Relaxed structures: Rb4BeAsP

The As and P atoms of Rb4BeAsP were arranged in different patterns on the sites that they share. All patterns used one cell of 21 atoms with 6 of these sites, and the atoms and the lattice relaxed.

Rb4BeAsP (Cm), relaxed in PBEsol:
{"group": "Cm", "cell": {"a": 10.043, "b": 17.396, "c": 9.303, "beta": 111.1}, "sites": [["As", "2a", 0.2551, 0, 0.7656], ["As", "4b", 0.4087, 0.3334, 0.226], ["Be", "2a", 0.3351, 0, 0.0059], ["Be", "4b", 0.3287, 0.3333, 0.9858], ["P", "2a", 0.4113, 0, 0.2345], ["P", "4b", 0.2524, 0.3332, 0.757], ["Rb", "2a", 0.0436, 0.5, 0.6222], ["Rb", "2a", 0.1264, 0, 0.3699], ["Rb", "2a", 0.2005, 0.5, 0.1141], ["Rb", "2a", 0.4537, 0.5, 0.8738], ["Rb", "4b", 0.039, 0.1681, 0.6215], ["Rb", "4b", 0.1216, 0.3348, 0.3694], ["Rb", "4b", 0.2067, 0.1647, 0.114], ["Rb", "4b", 0.46, 0.1687, 0.8737]]}

Rb4BeAsP (Cm), relaxed in r2SCAN:
{"group": "Cm", "cell": {"a": 10.181, "b": 17.634, "c": 9.39, "beta": 111.19}, "sites": [["As", "2a", 0.4109, 0, 0.2324], ["As", "4b", 0.2587, 0.3334, 0.7762], ["Be", "2a", 0.3316, 0, 0.9946], ["Be", "4b", 0.3379, 0.3333, 0.0139], ["P", "2a", 0.2562, 0, 0.7683], ["P", "4b", 0.4134, 0.3333, 0.2403], ["Rb", "2a", 0.0402, 0.5, 0.6294], ["Rb", "2a", 0.1234, 0, 0.3786], ["Rb", "2a", 0.2119, 0.5, 0.1236], ["Rb", "2a", 0.4668, 0.5, 0.8883], ["Rb", "4b", 0.0448, 0.1653, 0.63], ["Rb", "4b", 0.1279, 0.332, 0.3793], ["Rb", "4b", 0.2059, 0.1687, 0.1238], ["Rb", "4b", 0.4608, 0.1647, 0.8885]]}

Rb4BeAsP (P1), relaxed in PBEsol:
21
Lattice="-2.898 1.6732 8.6791 8.6976 -5.0216 0.0016 8.6963 5.0192 0.0008" pbc="T T T"
Rb 8.726 -1.67 0.99
Rb 11.589 3.316 1.004
Rb 5.775 3.368 0.974
As 5.803 0.006 1.962
P 11.586 -0.001 1.961
As 8.701 5.009 2.038
Rb 2.905 1.71 3.206
Rb 8.723 1.65 3.243
Rb 14.463 1.654 3.175
Rb 5.803 0.038 5.396
Rb 11.568 -0.02 5.367
Rb 8.723 4.999 5.433
P 2.905 1.681 6.571
P 8.703 1.664 6.648
As 14.486 1.674 6.571
Rb 2.879 -1.653 7.572
Rb 8.725 -1.668 7.585
Rb 5.793 3.319 7.602
Be 2.903 1.676 8.556
Be 8.696 1.67 8.645
Be 14.494 1.669 8.645

Rb4BeAsP (P1), relaxed in r2SCAN:
21
Lattice="-2.9376 1.6959 8.7553 8.8166 -5.0901 0.0017 8.8154 5.0881 0.0008" pbc="T T T"
Rb 8.845 -1.693 0.976
Rb 5.854 3.414 0.96
Rb 11.749 3.362 0.992
As 5.883 0.006 1.961
P 11.745 -0.001 1.957
As 8.821 5.077 2.033
Rb 2.945 1.733 3.239
Rb 14.663 1.677 3.209
Rb 8.841 1.673 3.277
Rb 5.882 0.038 5.436
Rb 11.727 -0.019 5.406
Rb 8.841 5.068 5.473
P 2.945 1.704 6.652
P 8.822 1.687 6.727
As 14.683 1.697 6.65
Rb 2.918 -1.675 7.659
Rb 8.844 -1.691 7.674
Rb 5.874 3.365 7.691
Be 2.943 1.7 8.634
Be 8.816 1.692 8.72
Be 14.693 1.692 8.721
